Relaxed point defects in MgGa2SiN4 (I-42m)

Each is one defect in a periodic cell, named by the atoms that it adds and removes. Nearby atoms may have rearranged, and its site needn't be the most stable one. Unless it was free, the lattice is the bulk crystal's, which may come from another functional.

One interstitial N atom (Ga20Mg10N41Si10, charge -3), loosely relaxed in HSE06:
81
Lattice="-4.538 0 8.5054 -9.076 4.538 0 -6.807 -6.807 -4.2527" pbc="T T T"
N -8.035 -5.504 -3.221
N -10.098 -3.565 -3.245
Ga -11.374 -0.018 -2.154
Ga -11.347 -4.584 -2.146
Ga -6.794 -4.513 -2.127
Ga -13.592 -2.264 -2.125
Ga -9.109 -2.312 -2.121
N -12.328 1.33 -1.318
N -12.331 -3.32 -1.064
N -7.769 1.281 -1.075
N -10.337 -5.784 -0.993
N -7.845 -3.284 -1.044
N -14.868 -1.257 -1.026
N -10.375 -1.309 -1.032
N -5.836 -1.285 -1.05
Mg -9.067 0.009 -0.068
Mg -4.559 0.013 -0.054
Mg -9.044 -4.557 0.021
Mg -13.598 -4.534 0.018
Si -15.871 -2.256 0.005
Si -11.347 -2.336 0.011
Si -6.86 -2.272 0
Mg -13.591 0.041 0.006
Si -6.804 2.273 -0.015
Mg -9.116 4.498 -0.002
Si -11.491 2.144 0.135
N -14.885 -3.274 1.022
N -10.296 -3.317 1.029
N -6.006 -3.274 1.048
N -12.353 -1.47 1.039
N -7.85 -1.227 1.001
N -3.247 -1.001 0.984
N -10.085 1.324 0.965
N -5.817 1.252 1.003
N -7.758 3.313 1.009
N -16.885 -1.29 1.054
N -12.492 1.127 1.075
Ga -11.345 -4.546 2.127
Ga -18.166 -2.27 2.144
Ga -13.619 -2.282 2.136
Ga -4.45 -2.327 2.103
Ga -9.08 -2.242 2.127
Ga -6.802 -0.023 2.125
Ga -2.253 0.046 2.121
Ga -11.391 0.103 2.089
Ga -9.016 2.292 2.105
Ga -15.899 0.006 2.156
N -10.092 -5.55 3.235
N -12.614 -3.554 3.233
N -17.133 -3.541 3.213
N -14.6 -0.995 3.249
N -10.077 -0.973 3.213
N -5.534 -1.013 3.24
N -8.03 1.027 3.232
N -10.048 3.564 3.225
N -8.1 -3.532 3.254
N -12.533 1.023 3.568
Mg -15.877 -2.274 4.241
Mg -11.364 -2.239 4.204
Si -9.065 0.031 4.222
Si -13.605 -4.553 4.251
Si -9.099 -4.538 4.256
Mg -6.797 -2.296 4.302
Si -13.589 -0.006 4.329
Si -4.539 0 4.259
Mg -11.303 2.324 4.312
N -10.125 -3.526 5.233
N -17.164 -1.031 5.241
N -8.078 -0.964 5.236
N -12.631 -1.079 5.329
N -14.625 0.956 5.321
N -10.043 1.011 5.287
N -5.546 1.004 5.287
N -12.62 3.561 5.307
Ga -9.098 -2.25 6.3
Ga -11.35 -0.002 6.333
Ga -6.804 -0.043 6.403
Ga -13.656 2.267 6.397
Ga -9.057 2.27 6.369
N -5.835 -1.293 7.487
N -7.798 1.289 7.452

One interstitial N atom (Ga20Mg10N41Si10, charge -2, atomic moments summing to 0.8 μB), loosely relaxed in HSE06:
81
Lattice="-4.538 0 8.5054 -9.076 4.538 0 -6.807 -6.807 -4.2527" pbc="T T T"
N -8.041 -5.506 -3.217
N -10.094 -3.552 -3.242
Ga -11.344 -4.571 -2.141
Ga -6.8 -4.514 -2.126
Ga -13.589 -2.265 -2.123
Ga -9.101 -2.285 -2.136
Ga -11.354 -0.014 -2.144
N -12.32 1.312 -1.221
N -12.331 -3.312 -1.055
N -7.843 -3.268 -1.051
N -7.778 1.281 -1.062
N -10.339 -5.78 -0.99
N -14.887 -1.275 -1.032
N -10.364 -1.294 -1.023
N -5.826 -1.281 -1.029
Mg -13.592 -4.538 0.027
Mg -9.048 -4.547 0.014
Si -15.881 -2.269 0.012
Si -11.341 -2.334 0.008
Si -6.864 -2.268 0.002
Mg -13.666 -0.046 0.049
Mg -9.062 0.016 -0.045
Mg -4.548 0.02 -0.033
Si -6.801 2.276 -0.01
Mg -9.101 4.512 0.012
Si -11.412 2.211 0.137
N -14.886 -3.279 1.028
N -10.3 -3.312 1.031
N -5.998 -3.279 1.049
N -12.355 -1.46 1.044
N -16.892 -1.288 1.048
N -7.846 -1.229 1.011
N -3.237 -1.023 1.02
N -12.488 1.127 0.962
N -10.1 1.326 1.013
N -5.813 1.259 1.01
N -7.76 3.308 1.019
Ga -4.501 -2.297 2.043
Ga -11.365 0.047 2.031
Ga -11.337 -4.55 2.131
Ga -18.169 -2.278 2.135
Ga -13.62 -2.302 2.147
Ga -9.078 -2.25 2.128
Ga -6.806 -0.008 2.127
Ga -2.246 0.06 2.144
Ga -9 2.297 2.137
Ga -15.92 -0.003 2.157
N -10.083 -5.552 3.24
N -12.606 -3.557 3.24
N -17.138 -3.54 3.213
N -14.608 -0.999 3.234
N -10.075 -0.981 3.211
N -5.536 -1.002 3.223
N -10.057 3.554 3.234
N -8.099 -3.532 3.255
N -8.031 1.019 3.253
N -12.577 1.023 3.38
Mg -15.883 -2.274 4.242
Mg -11.352 -2.245 4.215
Si -9.07 0.018 4.234
Si -13.607 -4.549 4.256
Si -9.094 -4.538 4.264
Mg -6.794 -2.278 4.267
Si -13.597 0.006 4.277
Si -4.539 -0.003 4.254
Mg -11.33 2.292 4.262
N -10.109 -3.527 5.256
N -17.154 -1.018 5.259
N -12.622 -1.035 5.297
N -8.08 -0.985 5.257
N -14.618 0.98 5.296
N -10.067 1.005 5.279
N -5.539 0.994 5.294
N -12.618 3.54 5.291
Ga -9.093 -2.257 6.339
Ga -11.345 -0.004 6.356
Ga -6.804 -0.034 6.402
Ga -13.645 2.272 6.397
Ga -9.07 2.263 6.368
N -5.824 -1.286 7.499
N -7.8 1.285 7.458

One Ga vacancy (Ga19Mg10N40Si10, charge -1, atomic moments summing to 1.4 μB), loosely relaxed in r2SCAN:
79
Lattice="-4.538 0 8.5054 -9.076 4.538 0 -6.807 -6.807 -4.2527" pbc="T T T"
Mg -6.8 -6.735 -4.167
N -8.183 -5.602 -3.294
N -10.104 -3.523 -3.249
Ga -9.114 -2.257 -2.159
Ga -11.335 -4.539 -2.127
Ga -13.621 -2.267 -2.109
Ga -11.352 0.002 -2.133
N -10.351 -5.819 -1.026
N -12.326 -3.293 -1.023
N -10.357 -1.251 -1.025
N -5.795 -1.258 -1.026
N -12.334 1.268 -1.02
N -7.814 1.256 -1.023
N -7.958 -3.113 -0.905
N -14.757 -1.366 -0.93
Mg -9.042 -4.582 -0.054
Mg -13.616 -4.528 0.012
Si -15.854 -2.274 -0.021
Si -11.342 -2.276 -0.001
Si -6.794 -2.23 0.02
Mg -13.641 0 -0.046
Mg -9.081 -0.003 0.003
Mg -4.523 0.005 0.011
Si -11.337 2.271 0.011
Si -6.815 2.268 0.002
N -14.899 -3.304 1.048
N -10.325 -3.285 1.013
N -5.801 -3.262 1.014
N -16.881 -1.283 1.014
N -12.339 -1.267 1.027
N -3.282 -1.286 1.029
N -10.337 1.258 1.033
N -5.803 1.264 1.024
N -7.808 3.267 1.024
N -7.807 -1.238 1.051
Ga -11.342 -4.536 2.13
Ga -18.156 -2.27 2.117
Ga -13.618 -2.279 2.106
Ga -9.077 -2.278 2.124
Ga -4.536 -2.273 2.124
Ga -15.87 -0.013 2.086
Ga -11.343 -0.015 2.132
Ga -6.801 0.019 2.147
Ga -2.253 0.02 2.109
Ga -9.077 2.279 2.13
N -10.067 -5.54 3.225
N -17.167 -3.543 3.221
N -12.627 -3.546 3.217
N -8.04 -3.541 3.198
N -14.617 -1.004 3.215
N -10.082 -1.023 3.243
N -5.544 -1.008 3.232
N -12.612 1 3.227
N -8.076 1.007 3.239
N -10.083 3.529 3.228
Si -9.034 -4.556 4.227
Mg -15.891 -2.277 4.224
Si -13.621 0.002 4.242
Mg -11.35 2.274 4.24
Si -13.63 -4.56 4.254
Mg -11.387 -2.318 4.287
Mg -6.809 -2.268 4.253
Si -9.08 -0.005 4.257
Si -4.54 -0.001 4.254
N -9.924 -3.402 5.158
N -17.136 -1.019 5.267
N -12.623 -1.002 5.268
N -8.054 -0.987 5.282
N -14.62 1.007 5.273
N -10.104 0.993 5.263
N -5.539 1.003 5.279
N -12.615 3.527 5.275
Ga -9.044 -2.252 6.399
Ga -11.355 -0.006 6.372
Ga -6.796 0.015 6.403
Ga -13.618 2.276 6.392
Ga -9.101 2.256 6.37
N -5.788 -1.258 7.502
N -7.848 1.271 7.453

One Ga vacancy (Ga19Mg10N40Si10, charge +1), loosely relaxed in r2SCAN:
79
Lattice="-4.538 0 8.5054 -9.076 4.538 0 -6.807 -6.807 -4.2527" pbc="T T T"
Mg -6.9 -6.771 -4.165
N -10.075 -3.602 -3.221
Ga -9.012 -2.354 -2.186
Ga -11.408 -4.547 -2.132
N -6.646 -4.436 -2.053
Ga -13.663 -2.23 -2.136
Ga -11.313 -0.037 -2.131
N -7.514 -3.494 -1.192
N -10.366 -5.804 -1.081
N -10.292 -1.35 -1.055
N -14.966 -0.986 -1.117
N -12.403 -3.257 -1.042
N -5.8 -1.263 -1.025
N -12.315 1.227 -1.026
N -7.829 1.267 -1.035
Mg -9.052 -4.564 -0.106
Si -15.96 -2.142 -0.072
Si -11.343 -2.307 -0.023
Si -6.721 -2.331 -0.015
Mg -13.579 0.019 0.042
Mg -9.075 -0.033 -0.023
Mg -4.563 0.013 -0.021
Si -11.345 2.253 -0.004
Si -6.835 2.281 -0.017
N -14.909 -3.177 0.903
N -10.333 -3.337 0.975
N -7.834 -1.379 0.955
N -12.338 -1.306 1.018
N -3.309 -1.292 0.985
N -16.943 -1.221 1.037
N -10.345 1.239 1.022
N -5.847 1.26 1.006
N -7.838 3.297 1.021
N -5.795 -3.309 1.078
Ga -2.306 0.111 1.933
Ga -11.367 -4.573 2.097
Ga -18.204 -2.254 2.136
Ga -13.63 -2.291 2.12
Ga -9.108 -2.327 2.117
Ga -4.532 -2.273 2.14
Ga -11.347 -0.035 2.137
Ga -6.835 -0.046 2.083
Ga -9.095 2.27 2.106
Ga -15.923 -0.013 2.181
N -10.102 3.651 3.115
N -17.17 -3.52 3.209
N -10.111 -1.084 3.24
N -14.628 -1.032 3.243
N -5.57 -1.02 3.212
N -12.609 0.984 3.225
N -8.11 0.96 3.191
N -10.162 -5.56 3.29
N -12.63 -3.613 3.253
N -8.17 -3.557 3.32
Si -13.703 -4.645 4.217
Si -9.112 -0.036 4.23
Si -4.555 -0.003 4.214
Mg -11.356 2.324 4.173
Mg -6.854 2.26 4.209
Si -9.145 -4.608 4.333
Mg -11.369 -2.361 4.313
Mg -15.886 -2.302 4.265
Mg -6.827 -2.29 4.262
Si -13.61 -0.017 4.252
N -10.117 1.015 5.209
N -5.572 0.999 5.234
N -17.147 -1.03 5.292
N -12.601 -1.031 5.273
N -8.115 -1.04 5.269
N -14.616 0.99 5.272
N -12.624 3.545 5.251
N -10.198 -3.67 5.552
Ga -6.832 -0.018 6.34
Ga -9.135 2.318 6.282
Ga -9.059 -2.284 6.439
Ga -11.35 0.013 6.36
Ga -13.622 2.284 6.367
N -7.897 1.269 7.365
N -5.816 -1.252 7.485

One Ga vacancy (Ga19Mg10N40Si10, charge +3), loosely relaxed in r2SCAN:
79
Lattice="-4.538 0 8.5054 -9.076 4.538 0 -6.807 -6.807 -4.2527" pbc="T T T"
N -10.044 -3.605 -3.219
Ga -8.98 -2.328 -2.169
Ga -11.416 -4.561 -2.138
N -6.681 -4.459 -2.065
Ga -13.652 -2.232 -2.132
Ga -11.31 -0.025 -2.129
N -7.525 -3.512 -1.207
N -12.384 -3.261 -1.055
N -10.281 -1.349 -1.075
N -15 -0.988 -1.141
N -10.383 -5.797 -1.038
N -5.791 -1.276 -1.021
N -12.308 1.251 -1.032
N -7.816 1.266 -1.031
Mg -9.045 -4.544 -0.094
Si -15.961 -2.132 -0.062
Si -11.33 -2.297 -0.043
Si -6.721 -2.34 -0.019
Mg -13.585 0.041 -0.008
Mg -9.071 -0.037 -0.026
Mg -4.557 0.009 -0.028
Si -11.33 2.25 -0.003
Si -6.81 2.262 -0.013
Mg -9.036 4.47 0.023
N -14.905 -3.17 0.894
N -7.83 -1.386 0.947
N -10.329 -3.321 0.964
N -12.327 -1.262 0.964
N -3.314 -1.29 0.995
N -16.95 -1.225 1.035
N -10.337 1.247 1.02
N -5.821 1.241 1.002
N -7.802 3.264 1.047
N -5.802 -3.327 1.07
Ga -13.641 -2.177 2.03
Ga -11.344 -4.561 2.06
Ga -18.196 -2.253 2.132
Ga -9.107 -2.317 2.113
Ga -6.831 -0.06 2.078
Ga -11.338 -0.029 2.124
Ga -9.065 2.226 2.104
Ga -4.577 -2.318 2.161
Ga -15.943 -0.005 2.186
Ga -2.496 -0.22 2.291
N -17.15 -3.517 3.218
N -12.607 -3.507 3.158
N -10.102 -1.067 3.234
N -14.633 -1.023 3.241
N -5.572 -1.028 3.221
N -8.089 0.95 3.198
N -12.604 0.976 3.225
N -10.08 3.594 3.153
N -10.171 -5.549 3.278
N -8.186 -3.553 3.322
Si -13.842 -4.31 3.958
Si -9.092 -0.045 4.232
Mg -6.845 2.265 4.198
Si -9.16 -4.599 4.335
Mg -11.348 -2.324 4.304
Mg -6.838 -2.302 4.268
Mg -15.921 -2.245 4.28
Si -13.608 -0.016 4.26
Si -4.593 -0.017 4.255
Mg -11.369 2.237 4.265
N -10.081 0.996 5.247
N -5.584 1.008 5.249
N -17.166 -1.008 5.307
N -12.589 -1.026 5.272
N -8.108 -1.044 5.283
N -14.613 0.994 5.276
N -12.627 3.541 5.262
N -10.245 -3.691 5.545
Ga -6.819 -0.031 6.33
Ga -9.151 2.341 6.258
Ga -9.068 -2.293 6.432
Ga -11.343 -0.004 6.382
Ga -13.622 2.265 6.377
N -7.847 1.275 7.399
N -5.814 -1.225 7.508

One Ga vacancy (Ga19Mg10N40Si10, atomic moments summing to 2.1 μB), loosely relaxed in r2SCAN:
79
Lattice="-4.538 0 8.5054 -9.076 4.538 0 -6.807 -6.807 -4.2527" pbc="T T T"
Mg -15.842 -2.24 -4.217
N -8.189 -5.656 -3.333
N -10.085 -3.527 -3.233
Ga -11.337 -4.543 -2.127
Ga -13.59 -2.292 -2.148
Ga -9.095 -2.249 -2.144
Ga -11.346 0.009 -2.133
N -10.345 -5.811 -1.02
N -12.334 -3.287 -1.024
N -10.355 -1.252 -1.027
N -5.8 -1.257 -1.026
N -12.336 1.278 -1.029
N -7.812 1.261 -1.022
N -7.929 -3.15 -0.92
N -14.756 -1.391 -0.917
Mg -9.051 -4.568 -0.028
Mg -13.61 -4.539 0.006
Si -15.898 -2.304 0.018
Si -11.344 -2.268 -0.006
Si -6.796 -2.235 0.017
Mg -13.634 0.042 -0.041
Mg -9.081 0 0.002
Mg -4.535 -0.002 0.007
Si -11.339 2.275 0.003
Si -6.806 2.261 -0.001
N -14.88 -3.292 1.041
N -10.333 -3.275 1.014
N -5.804 -3.261 1.021
N -16.884 -1.28 1.025
N -12.36 -1.259 1.006
N -3.281 -1.277 1.026
N -7.812 -1.243 1.042
N -10.344 1.264 1.027
N -5.799 1.263 1.025
N -7.805 3.262 1.024
Ga -11.338 -4.534 2.125
Ga -18.156 -2.274 2.125
Ga -13.611 -2.261 2.118
Ga -9.08 -2.268 2.125
Ga -4.541 -2.271 2.131
Ga -15.873 -0.004 2.104
Ga -11.351 -0.007 2.124
Ga -6.803 0.013 2.141
Ga -2.285 -0.017 2.145
Ga -9.077 2.264 2.124
N -10.068 -5.539 3.222
N -17.151 -3.54 3.229
N -12.619 -3.536 3.219
N -8.053 -3.534 3.206
N -14.619 -1.002 3.222
N -10.09 -1.013 3.236
N -5.541 -1.002 3.233
N -12.613 1.003 3.225
N -8.074 1.008 3.234
N -10.085 3.525 3.227
Si -13.642 -4.521 4.231
Si -9.046 -4.549 4.23
Mg -15.882 -2.269 4.239
Mg -6.81 -2.265 4.25
Si -13.619 0.005 4.246
Mg -11.379 -2.296 4.286
Si -9.08 -0.002 4.251
Si -4.54 -0.002 4.259
Mg -11.354 2.262 4.251
N -9.96 -3.419 5.173
N -17.141 -1.01 5.271
N -12.62 -0.995 5.272
N -8.061 -0.989 5.274
N -14.619 1.011 5.271
N -10.089 1.001 5.271
N -5.537 1.006 5.281
N -12.61 3.53 5.277
Ga -9.058 -2.247 6.392
Ga -11.352 -0.001 6.375
Ga -6.797 0.004 6.384
Ga -13.616 2.272 6.386
Ga -9.093 2.255 6.378
N -5.789 -1.25 7.499
N -7.829 1.258 7.471

One Ga vacancy (Ga19Mg10N40Si10, charge +2, atomic moments summing to 0.6 μB), loosely relaxed in r2SCAN:
79
Lattice="-4.538 0 8.5054 -9.076 4.538 0 -6.807 -6.807 -4.2527" pbc="T T T"
N -10.06 -3.604 -3.217
Ga -8.998 -2.339 -2.18
Ga -11.413 -4.553 -2.135
Ga -13.657 -2.235 -2.141
Ga -11.31 -0.032 -2.132
N -6.655 -4.445 -2.042
N -7.517 -3.508 -1.198
N -10.373 -5.799 -1.062
N -10.286 -1.35 -1.065
N -14.988 -0.984 -1.133
N -12.396 -3.258 -1.049
N -5.798 -1.272 -1.025
N -12.316 1.236 -1.032
N -7.824 1.266 -1.033
Mg -9.05 -4.556 -0.095
Si -15.962 -2.139 -0.059
Si -11.338 -2.302 -0.033
Si -6.721 -2.335 -0.014
Mg -13.581 0.028 0.021
Mg -9.073 -0.035 -0.025
Mg -4.564 0.012 -0.026
Si -11.338 2.25 -0.008
Si -6.826 2.273 -0.016
Mg -0.052 0.003 0.071
N -14.906 -3.173 0.9
N -10.33 -3.327 0.969
N -7.833 -1.383 0.951
N -12.333 -1.286 0.992
N -3.312 -1.291 0.985
N -16.947 -1.223 1.041
N -10.344 1.243 1.019
N -5.838 1.253 1.005
N -7.828 3.284 1.03
N -5.796 -3.317 1.074
Ga -11.354 -4.568 2.076
Ga -18.203 -2.257 2.139
Ga -9.108 -2.322 2.116
Ga -13.634 -2.238 2.081
Ga -6.834 -0.052 2.081
Ga -11.343 -0.032 2.13
Ga -2.376 -0.031 2.089
Ga -9.082 2.249 2.104
Ga -4.55 -2.29 2.151
Ga -15.931 -0.009 2.186
N -10.088 3.624 3.138
N -12.617 -3.559 3.202
N -17.16 -3.52 3.215
N -10.107 -1.076 3.237
N -14.63 -1.026 3.244
N -5.571 -1.023 3.216
N -12.606 0.981 3.224
N -8.102 0.956 3.194
N -10.169 -5.557 3.284
N -8.18 -3.556 3.323
Si -13.742 -4.502 4.106
Si -9.104 -0.039 4.232
Si -4.568 -0.013 4.231
Mg -11.363 2.291 4.209
Mg -6.851 2.261 4.205
Si -9.151 -4.611 4.332
Mg -15.896 -2.281 4.269
Mg -11.36 -2.342 4.307
Mg -6.832 -2.296 4.264
Si -13.608 -0.015 4.255
N -10.102 1.01 5.225
N -5.575 1.002 5.238
N -17.154 -1.022 5.298
N -12.595 -1.028 5.273
N -8.114 -1.044 5.273
N -14.613 0.992 5.274
N -12.625 3.543 5.258
N -10.231 -3.69 5.55
Ga -6.826 -0.025 6.333
Ga -9.14 2.329 6.275
Ga -9.065 -2.289 6.435
Ga -11.347 0.008 6.369
Ga -13.621 2.277 6.373
N -7.878 1.269 7.375
N -5.817 -1.24 7.493

One Ga vacancy (Ga19Mg10N40Si10, charge +3), loosely relaxed in HSE06:
79
Lattice="-4.538 0 8.5054 -9.076 4.538 0 -6.807 -6.807 -4.2527" pbc="T T T"
N -10.044 -3.607 -3.214
Ga -8.982 -2.324 -2.171
Ga -11.421 -4.561 -2.137
N -6.687 -4.462 -2.065
Ga -13.651 -2.234 -2.13
Ga -11.313 -0.025 -2.127
N -7.525 -3.514 -1.215
N -12.38 -3.257 -1.055
N -10.284 -1.35 -1.078
N -15.003 -0.99 -1.148
N -10.382 -5.8 -1.044
N -5.792 -1.284 -1.023
N -12.305 1.258 -1.034
N -7.809 1.27 -1.035
Mg -9.042 -4.543 -0.091
Si -15.954 -2.128 -0.057
Si -11.329 -2.294 -0.039
Si -6.729 -2.345 -0.025
Mg -13.588 0.042 -0.015
Mg -9.069 -0.039 -0.028
Mg -4.56 0.007 -0.029
Si -11.329 2.251 0.001
Si -6.809 2.262 -0.009
Mg -9.02 4.454 0.003
N -14.905 -3.168 0.903
N -7.827 -1.387 0.949
N -10.329 -3.318 0.969
N -12.325 -1.259 0.967
N -3.312 -1.287 1.001
N -16.948 -1.226 1.04
N -5.824 1.239 1.008
N -10.334 1.251 1.023
N -5.805 -3.323 1.066
N -7.802 3.261 1.053
Ga -13.638 -2.171 2.026
Ga -11.344 -4.559 2.058
Ga -18.196 -2.251 2.13
Ga -9.102 -2.317 2.114
Ga -6.832 -0.065 2.082
Ga -11.334 -0.027 2.124
Ga -9.069 2.229 2.11
Ga -4.581 -2.325 2.158
Ga -15.94 -0.001 2.181
Ga -2.502 -0.238 2.309
N -17.155 -3.523 3.211
N -12.61 -3.509 3.156
N -10.095 -1.063 3.231
N -14.633 -1.02 3.237
N -5.562 -1.024 3.22
N -8.091 0.949 3.195
N -12.606 0.973 3.221
N -10.077 3.605 3.158
N -10.167 -5.542 3.276
N -8.186 -3.558 3.317
Si -13.855 -4.291 3.949
Si -9.09 -0.043 4.236
Mg -6.847 2.267 4.2
Si -9.161 -4.593 4.339
Mg -11.345 -2.324 4.304
Mg -6.838 -2.303 4.264
Mg -15.926 -2.243 4.276
Si -13.61 -0.016 4.258
Si -4.592 -0.01 4.259
Mg -11.366 2.228 4.267
N -17.171 -1.008 5.31
N -12.592 -1.025 5.273
N -8.108 -1.045 5.286
N -14.612 0.99 5.28
N -10.083 0.991 5.254
N -5.584 1.007 5.255
N -12.628 3.542 5.262
N -10.245 -3.691 5.55
Ga -6.823 -0.028 6.328
Ga -9.152 2.336 6.256
Ga -9.07 -2.297 6.427
Ga -11.343 -0.011 6.383
Ga -13.621 2.262 6.374
N -7.841 1.279 7.404
N -5.819 -1.227 7.503

One Ga vacancy (Ga19Mg10N40Si10, charge +2, atomic moments summing to 0.5 μB), loosely relaxed in HSE06:
79
Lattice="-4.538 0 8.5054 -9.076 4.538 0 -6.807 -6.807 -4.2527" pbc="T T T"
N -10.059 -3.607 -3.216
Ga -9 -2.337 -2.18
Ga -11.415 -4.551 -2.133
Ga -13.656 -2.232 -2.138
Ga -11.315 -0.031 -2.132
N -6.666 -4.451 -2.046
N -7.516 -3.51 -1.207
N -10.375 -5.801 -1.064
N -10.292 -1.351 -1.069
N -14.989 -0.981 -1.139
N -12.392 -3.254 -1.05
N -5.797 -1.277 -1.027
N -12.309 1.246 -1.033
N -7.815 1.269 -1.034
Mg -9.047 -4.553 -0.095
Si -15.956 -2.132 -0.063
Si -11.338 -2.299 -0.029
Si -6.727 -2.341 -0.022
Mg -13.584 0.032 0.012
Mg -9.072 -0.038 -0.027
Mg -4.564 0.011 -0.03
Si -11.335 2.252 -0.003
Si -6.823 2.275 -0.01
Mg -0.039 -0.004 0.059
N -14.91 -3.169 0.903
N -10.333 -3.327 0.974
N -7.829 -1.385 0.953
N -12.334 -1.281 0.994
N -3.313 -1.293 0.991
N -16.946 -1.227 1.041
N -10.339 1.247 1.024
N -5.837 1.251 1.01
N -7.825 3.284 1.035
N -5.799 -3.312 1.072
Ga -11.356 -4.566 2.078
Ga -18.203 -2.255 2.138
Ga -9.106 -2.322 2.115
Ga -13.635 -2.233 2.073
Ga -6.834 -0.056 2.084
Ga -2.394 -0.066 2.123
Ga -11.339 -0.031 2.129
Ga -9.079 2.249 2.108
Ga -4.554 -2.3 2.151
Ga -15.93 -0.006 2.179
N -10.085 3.625 3.141
N -12.623 -3.558 3.198
N -17.163 -3.525 3.208
N -10.101 -1.071 3.233
N -14.628 -1.022 3.237
N -5.562 -1.02 3.214
N -12.607 0.975 3.222
N -8.101 0.953 3.192
N -10.163 -5.55 3.283
N -8.181 -3.56 3.316
Si -13.748 -4.488 4.097
Si -9.102 -0.038 4.235
Si -4.57 -0.009 4.238
Mg -11.362 2.281 4.215
Mg -6.851 2.265 4.207
Si -9.154 -4.599 4.337
Mg -15.9 -2.277 4.265
Mg -11.355 -2.344 4.307
Mg -6.833 -2.297 4.26
Si -13.611 -0.015 4.257
N -10.103 1.003 5.232
N -5.576 1.001 5.245
N -17.16 -1.02 5.297
N -12.598 -1.031 5.273
N -8.112 -1.042 5.278
N -14.614 0.99 5.278
N -12.626 3.543 5.261
N -10.231 -3.688 5.559
Ga -6.828 -0.022 6.334
Ga -9.141 2.326 6.269
Ga -9.066 -2.293 6.429
Ga -11.348 0.001 6.37
Ga -13.619 2.273 6.374
N -7.874 1.278 7.377
N -5.818 -1.241 7.489

One Ga vacancy (Ga19Mg10N40Si10, charge +1), loosely relaxed in HSE06:
79
Lattice="-4.538 0 8.5054 -9.076 4.538 0 -6.807 -6.807 -4.2527" pbc="T T T"
Mg -6.901 -6.771 -4.173
N -10.072 -3.606 -3.221
Ga -9.017 -2.35 -2.191
Ga -11.408 -4.544 -2.132
Ga -13.662 -2.232 -2.14
Ga -11.315 -0.036 -2.131
N -6.647 -4.437 -2.045
N -7.513 -3.494 -1.199
N -10.368 -5.808 -1.088
N -10.297 -1.354 -1.058
N -14.967 -0.989 -1.122
N -12.402 -3.253 -1.044
N -5.799 -1.271 -1.026
N -12.312 1.234 -1.028
N -7.82 1.269 -1.035
Mg -9.052 -4.566 -0.107
Si -15.962 -2.141 -0.074
Si -11.345 -2.306 -0.019
Si -6.727 -2.336 -0.018
Mg -13.581 0.021 0.036
Mg -9.075 -0.035 -0.025
Mg -4.561 0.014 -0.025
Si -11.343 2.255 -0.001
Si -6.831 2.283 -0.013
N -14.911 -3.17 0.905
N -10.336 -3.336 0.979
N -7.832 -1.382 0.957
N -12.339 -1.303 1.02
N -3.31 -1.295 0.99
N -16.944 -1.225 1.04
N -10.345 1.242 1.025
N -5.848 1.26 1.011
N -7.841 3.296 1.024
N -5.797 -3.305 1.076
Ga -2.309 0.105 1.935
Ga -11.372 -4.572 2.098
Ga -18.205 -2.254 2.137
Ga -13.63 -2.288 2.117
Ga -9.108 -2.328 2.116
Ga -4.534 -2.28 2.141
Ga -11.343 -0.037 2.135
Ga -6.838 -0.047 2.085
Ga -9.097 2.273 2.11
Ga -15.923 -0.012 2.175
N -10.103 3.655 3.113
N -17.17 -3.526 3.202
N -10.103 -1.078 3.238
N -14.625 -1.026 3.237
N -5.563 -1.016 3.208
N -12.61 0.976 3.223
N -8.113 0.959 3.188
N -10.159 -5.553 3.288
N -12.636 -3.613 3.251
N -8.172 -3.561 3.314
Si -13.688 -4.651 4.228
Si -9.109 -0.033 4.237
Si -4.553 -0.001 4.217
Mg -11.357 2.321 4.173
Mg -6.856 2.261 4.213
Si -9.146 -4.601 4.336
Mg -11.366 -2.363 4.311
Mg -15.887 -2.3 4.26
Mg -6.827 -2.291 4.258
Si -13.611 -0.018 4.254
N -10.12 1.013 5.215
N -5.571 0.995 5.239
N -17.151 -1.028 5.293
N -12.601 -1.033 5.275
N -8.112 -1.039 5.273
N -14.615 0.987 5.276
N -12.627 3.546 5.256
N -10.199 -3.671 5.56
Ga -6.837 -0.011 6.344
Ga -9.13 2.315 6.279
Ga -9.058 -2.286 6.434
Ga -11.349 0.008 6.362
Ga -13.62 2.279 6.369
N -7.89 1.282 7.371
N -5.82 -1.255 7.478
